Relaxed structures: Fd-3m NdPt2(111) on R-3m PtCoO2(0001)

1 cell of NdPt2(111) on 4 of PtCoO2(0001), with [01-1] along [1-210]; the film is strained by +2.9% and +2.9% in the plane and −2.4% along its normal. The learned potential PET-MAD placed the film on the substrate, for up to three pairs of terminations. DFT then relaxed up to 6 Å on each side of the interface, with the rest of the substrate held and the rest of the film rigid, and the same atoms of each slab alone.

The interface (8 Co, 6 Nd, 16 O and 20 Pt atoms), relaxed in r2SCAN+rVV10:
50
Lattice="5.6307 0 0 -2.8154 4.8763 0 0 0 38.4" pbc="T T F"
O 1.41 0.813 7.591
O 4.225 0.813 7.591
O 0.002 3.251 7.591
O 2.818 3.251 7.591
Co 0.002 1.625 8.461
Co 2.817 1.625 8.461
Co -1.406 4.063 8.461
Co 1.409 4.063 8.461
O -1.406 2.436 9.458
O 1.409 2.436 9.458
O -2.814 4.874 9.458
O 0.002 4.874 9.458
Pt 1.407 2.437 11.428
Pt 4.223 2.437 11.428
Pt 0 4.875 11.428
Pt 2.815 4.875 11.428
O 2.812 0.001 13.427
O 1.407 2.442 13.429
O 4.217 2.441 13.429
O 2.812 4.874 13.429
Co 1.401 0.816 14.398
Co 4.222 0.816 14.399
Co -0.004 3.249 14.399
Co 2.812 3.252 14.408
O -0.003 1.627 15.343
O 2.811 1.608 15.359
O -1.395 4.075 15.359
O 1.388 4.075 15.36
Pt 2.811 1.728 17.511
Pt -1.496 4.02 17.511
Pt 1.47 4.03 17.511
Pt 0.007 1.623 17.662
Nd 2.779 0.029 19.671
Pt 2.793 3.271 19.826
Nd -0.037 1.656 20.348
Pt 1.407 4.074 22.145
Pt 2.787 1.679 22.155
Pt -1.461 4.075 22.155
Nd -0.016 1.645 23.717
Pt 2.792 0.021 24.308
Nd 2.794 3.274 24.786
Pt 4.202 0.834 26.447
Pt 1.383 0.836 26.453
Pt -0.018 3.278 26.454
Nd 2.788 3.27 28.149
Pt -0.023 1.646 28.611
Nd 2.785 0.021 29.825
Pt 1.41 2.482 30.738
Pt 4.16 2.481 30.733
Pt 2.787 4.863 30.735

The strained slab of Fd-3m NdPt2(111) alone (6 Nd and 12 Pt atoms), relaxed in r2SCAN+rVV10:
18
Lattice="5.6307 0 0 -2.8154 4.8763 0 0 0 25.6" pbc="T T F"
Nd 2.754 0.07 7.225
Pt 2.808 3.26 7.659
Nd -0.06 1.694 8.412
Pt 1.354 4.122 9.839
Pt 2.767 1.673 9.893
Pt -1.452 4.125 9.877
Nd -0.03 1.664 11.653
Pt 2.783 0.034 12.072
Nd 2.776 3.294 12.571
Pt 1.365 0.857 14.238
Pt 4.184 0.855 14.232
Pt -0.037 3.298 14.239
Nd 2.77 3.291 15.934
Pt -0.041 1.666 16.396
Nd 2.767 0.042 17.611
Pt 5.584 0.008 18.521
Pt 1.391 2.503 18.523
Pt 4.141 2.501 18.518

The interface (8 Co, 6 Nd, 16 O and 20 Pt atoms), relaxed in r2SCAN+rVV10:
50
Lattice="5.6307 0 0 -2.8154 4.8763 0 0 0 36" pbc="T T F"
Pt 0.004 0.025 6.57
Pt 2.819 0.025 6.57
Pt -1.404 2.463 6.57
Pt 1.412 2.463 6.57
O 0.002 0.003 8.676
O 2.817 0.003 8.676
O -1.406 2.441 8.676
O 1.41 2.441 8.676
Co 1.409 0.815 9.612
Co 4.224 0.815 9.612
Co 0.001 3.253 9.612
Co 2.817 3.253 9.612
O 0.002 1.627 10.574
O 2.817 1.627 10.574
O -1.406 4.066 10.574
O 1.409 4.066 10.574
Pt 0.001 1.628 12.561
Pt 2.816 1.626 12.568
Pt -1.405 4.063 12.561
Pt 1.407 4.063 12.561
O 0.001 1.631 14.561
O 2.817 1.626 14.575
O -1.403 4.063 14.561
O 1.405 4.063 14.561
Co 0.001 0.001 15.498
Co -1.397 2.446 15.527
Co 1.398 2.445 15.527
Co 0 4.865 15.528
O 0 3.252 16.503
O 1.378 0.797 16.556
O 4.255 0.796 16.555
O 2.815 3.287 16.556
Nd 2.82 1.623 18.281
Nd 0.004 0 18.586
Pt -0.002 3.252 18.615
Pt -1.395 2.436 20.787
Pt 1.39 2.441 20.782
Pt -0.001 4.857 20.789
Nd 2.811 4.871 22.276
Pt 2.808 1.625 22.946
Nd -0.003 3.245 23.421
Pt 1.41 0.807 25.089
Pt 4.22 0.806 25.082
Pt 2.812 3.248 25.088
Nd -0.008 3.249 26.784
Pt 2.81 4.871 27.246
Nd 2.808 1.626 28.461
Pt -0.006 1.666 29.368
Pt -1.38 4.048 29.373
Pt 1.371 4.046 29.37

The interface (8 Co, 6 Nd, 16 O and 20 Pt atoms), relaxed in r2SCAN+rVV10:
50
Lattice="5.6307 0 0 -2.8154 4.8763 0 0 0 38.4" pbc="T T F"
O 1.41 0.813 6.981
O 4.225 0.813 6.981
O 0.002 3.251 6.981
O 2.818 3.251 6.981
Co 0.002 1.625 7.851
Co 2.817 1.625 7.851
Co -1.406 4.063 7.851
Co 1.409 4.063 7.851
O -1.406 2.436 8.847
O 1.409 2.436 8.847
O -2.814 4.874 8.847
O 0.002 4.874 8.847
Pt 1.407 2.437 10.818
Pt 4.223 2.437 10.818
Pt 0 4.875 10.818
Pt 2.815 4.875 10.818
O 2.815 0.001 12.824
O 5.627 0.001 12.824
O 1.406 2.438 12.812
O 4.221 2.436 12.824
Co 1.405 0.818 13.793
Co 4.221 0.813 13.795
Co 0.003 3.248 13.793
Co 2.808 3.248 13.792
O 0.018 1.636 14.744
O 2.792 1.637 14.743
O 1.406 4.04 14.744
O -1.411 4.064 14.762
Pt -0.057 1.596 16.89
Pt 2.863 1.597 16.889
Pt -1.406 4.062 16.886
Pt 1.404 4.128 16.89
Pt 4.22 0.814 19.051
Nd 1.401 2.441 19.231
Pt -2.808 4.872 21.146
Pt -1.41 2.449 21.155
Pt -0.01 4.873 21.155
Nd 1.401 2.442 22.672
Pt -1.42 4.072 23.311
Nd 4.218 0.815 23.767
Pt 1.405 0.815 25.458
Pt -0.002 3.249 25.453
Pt 2.819 3.249 25.459
Nd 4.218 0.814 27.151
Pt 1.405 2.438 27.673
Nd -1.409 4.067 28.094
Pt -0.02 1.627 29.874
Pt 2.831 1.608 29.867
Pt 1.421 4.089 29.87
Nd -1.43 4.087 31.32

The strained slab of Fd-3m NdPt2(111) alone (6 Nd and 12 Pt atoms), relaxed in r2SCAN+rVV10:
18
Lattice="5.6307 0 0 -2.8154 4.8763 0 0 0 25.6" pbc="T T F"
Pt 4.202 0.822 6.686
Nd 1.474 2.443 7.137
Pt 0.008 0.068 8.848
Pt 4.172 2.438 8.854
Pt 0.03 4.86 8.863
Nd 1.399 2.45 10.459
Pt -1.421 4.076 10.971
Nd 4.217 0.822 11.495
Pt 1.4 0.818 13.141
Pt -0.007 3.252 13.135
Pt 2.814 3.253 13.142
Nd 4.213 0.817 14.833
Pt 1.4 2.442 15.355
Nd -1.415 4.071 15.777
Pt -0.025 1.63 17.557
Pt 2.825 1.611 17.55
Pt 1.416 4.093 17.553
Nd -1.436 4.09 19.002
